Relaxed surfaces of CaIr2Si2 (Pnma)

Miller indices refer to the conventional cell with roughly a = 9.2 Å, b = 4.0 Å, c = 10.1 Å. A slab's termination, or an adsorbate's site, needn't be the most stable one. Unless it was free, the lattice is the bulk crystal's, which may come from another functional.

A (001) slab (8 Ca, 16 Ir and 16 Si atoms), relaxed in r2SCAN:
40
Lattice="4.015 0 0 0 9.0868 0 0 0 33.2353" pbc="T T F"
Si 3.011 4.886 7.64
Ca 1.004 2.192 7.721
Si 1.004 7.662 8.208
Ir 3.011 8.839 8.224
Ir 1.004 5.357 8.635
Ir 3.011 3.62 9.712
Si 3.011 1.311 9.932
Ir 1.004 0.148 10.199
Ca 3.011 6.84 10.62
Si 1.004 4.246 10.792
Si 1.004 8.81 12.49
Ca 3.011 2.348 12.633
Ir 1.004 4.795 13.063
Si 3.011 5.953 13.437
Ir 3.011 8.267 13.591
Ir 1.004 0.884 14.633
Si 1.004 3.202 14.829
Ir 3.011 4.358 15.216
Si 3.011 0.326 15.74
Ca 1.004 6.826 15.663
Si 3.011 4.869 17.495
Ca 1.004 2.283 17.572
Ir 3.011 8.901 18.019
Si 1.004 7.745 18.406
Ir 1.004 5.427 18.602
Ir 3.011 3.723 19.644
Si 3.011 1.409 19.798
Ir 1.004 0.251 20.172
Ca 3.011 6.891 20.602
Si 1.004 4.266 20.745
Si 1.004 8.789 22.443
Ca 3.011 2.296 22.616
Ir 1.004 4.691 23.036
Si 3.011 5.854 23.303
Ir 3.011 8.164 23.523
Ir 1.004 0.814 24.6
Si 1.004 3.118 25.027
Ir 3.011 4.296 25.012
Ca 1.004 6.736 25.514
Si 3.011 0.342 25.595

A (100) slab (8 Ca, 16 Ir and 16 Si atoms), relaxed in r2SCAN:
40
Lattice="4.015 0 0 0 9.9669 0 0 0 33.1455" pbc="T T F"
Ca 3.011 1.655 7.939
Si 1.004 9.121 8.465
Ir 3.011 4.448 9.063
Si 1.004 3.359 9.482
Ir 3.011 8.92 9.557
Ir 1.004 1.052 10.034
Si 3.011 6.648 10.008
Ir 1.004 5.565 10.613
Si 3.011 0.652 11.201
Ca 3.011 3.448 11.947
Ca 1.004 8.408 12.035
Si 1.004 5.669 12.906
Ir 3.011 0.522 13.506
Si 1.004 1.626 14.022
Ir 3.011 6.062 14.047
Ir 1.004 3.909 14.5
Si 3.011 8.334 14.628
Ir 1.004 9.442 15.19
Si 3.011 4.3 15.646
Ca 1.004 6.53 16.511
Ca 3.011 1.547 16.634
Si 1.004 9.284 17.5
Ir 3.011 4.459 17.956
Si 1.004 3.35 18.518
Ir 3.011 8.892 18.646
Ir 1.004 1.079 19.099
Si 3.011 6.61 19.123
Ir 1.004 5.506 19.64
Si 3.011 0.686 20.24
Ca 3.011 3.424 21.111
Ca 1.004 8.432 21.199
Si 1.004 5.636 21.944
Ir 3.011 0.582 22.532
Si 1.004 1.665 23.137
Ir 3.011 6.035 23.111
Ir 1.004 3.936 23.589
Si 3.011 8.342 23.664
Ir 1.004 9.431 24.083
Si 3.011 4.138 24.681
Ca 1.004 6.639 25.207

A (101) slab (8 Ca, 16 Ir and 16 Si atoms), relaxed in r2SCAN with the first 15 atoms held:
40
Lattice="4.015 0 0 0 13.4874 0 0 0 28.1728" pbc="T T F"
Si 1.004 3.249 11.856
Ir 3.011 4.32 12.44
Ca 3.011 1.022 12.717
Si 1.004 8.996 12.764
Ir 1.004 11.374 12.78
Ca 1.004 6.344 13.948
Ir 3.011 9.479 13.884
Si 3.011 11.857 13.9
Ir 1.004 3.045 14.225
Si 3.011 4.116 14.809
Si 1.004 1.01 15.374
Ir 3.011 13.304 15.714
Si 3.011 8.147 15.806
Ca 1.004 10.794 16.039
Ir 3.011 5.789 16.418
Si 3.011 11.515 7.782
Si 1.004 8.744 8.783
Ir 1.004 11.165 8.78
Ir 3.011 7.471 9.117
Si 3.011 2.072 9.303
Ca 1.004 4.782 9.315
Ir 3.011 13.144 9.544
Ir 1.004 1.544 10.278
Ca 3.011 10.114 10.733
Si 1.004 12.638 10.765
Ir 1.004 7.556 10.979
Si 3.011 6.377 11.271
Ir 1.004 7.702 17.01
Ca 3.011 2.693 17.464
Ir 1.004 0.196 17.646
Si 1.004 5.331 17.579
Si 3.011 12.542 17.972
Si 1.004 9.303 18.707
Ir 3.011 10.438 18.9
Ca 3.011 7.031 19.328
Si 1.004 1.557 19.549
Ir 1.004 4.064 19.536
Ca 1.004 12.082 20.297
Ir 3.011 2.145 20.516
Si 3.011 4.416 20.623

A (102) slab (12 Ca, 24 Ir and 24 Si atoms), relaxed in r2SCAN with the first 22 atoms held:
60
Lattice="4.015 0 0 0 20.7273 0 0 0 28.1053" pbc="T T F"
Ca 3.011 2.759 11.879
Ca 1.004 13.08 11.856
Ca 3.011 7.647 12.416
Ca 1.004 17.968 12.393
Ir 1.004 0.489 13
Si 3.011 15.388 13.03
Ir 1.004 10.05 13.187
Si 3.011 11.252 13.393
Ir 1.004 4.701 13.491
Si 3.011 20.198 13.708
Si 1.004 2.446 14.247
Ir 1.004 15.339 14.269
Si 3.011 5.521 14.395
Ir 3.011 13.356 14.373
Si 1.004 8.496 14.934
Ir 3.011 3.266 15.15
Si 1.004 17.442 15.249
Ir 3.011 18.645 15.455
Ir 3.011 7.478 15.642
Si 1.004 13.306 15.612
Ca 1.004 0.321 16.226
Ca 3.011 10.726 16.249
Ca 3.011 15.362 7.821
Ca 1.004 10.066 8.247
Ca 3.011 0.496 8.45
Si 3.011 3.394 8.474
Si 3.011 7.551 8.883
Ir 1.004 13.279 8.882
Ir 1.004 17.495 9.22
Si 3.011 12.206 9.295
Ir 1.004 3.064 9.59
Ir 3.011 5.279 9.822
Si 3.011 18.489 9.846
Ir 1.004 7.278 9.962
Si 1.004 15.312 10.033
Si 1.004 0.843 10.622
Ir 3.011 16.18 10.821
Si 1.004 9.377 10.95
Ir 3.011 10.631 11.049
Si 1.004 5.127 11.136
Ir 3.011 20.404 11.218
Ca 1.004 5.063 16.718
Ca 3.011 15.543 16.806
Ir 1.004 8.233 17.382
Si 3.011 2.799 17.487
Ir 1.004 18.066 17.508
Ir 1.004 12.592 17.846
Si 3.011 19.198 17.907
Si 3.011 7.064 18.005
Si 1.004 10.2 18.635
Ir 3.011 0.67 18.68
Ir 1.004 2.711 18.78
Si 3.011 13.321 18.788
Ir 3.011 4.891 19.049
Si 1.004 16.48 19.187
Ir 3.011 11.076 19.306
Si 1.004 0.505 19.733
Ir 3.011 15.414 19.665
Si 1.004 4.587 20.151
Ca 1.004 7.511 20.164
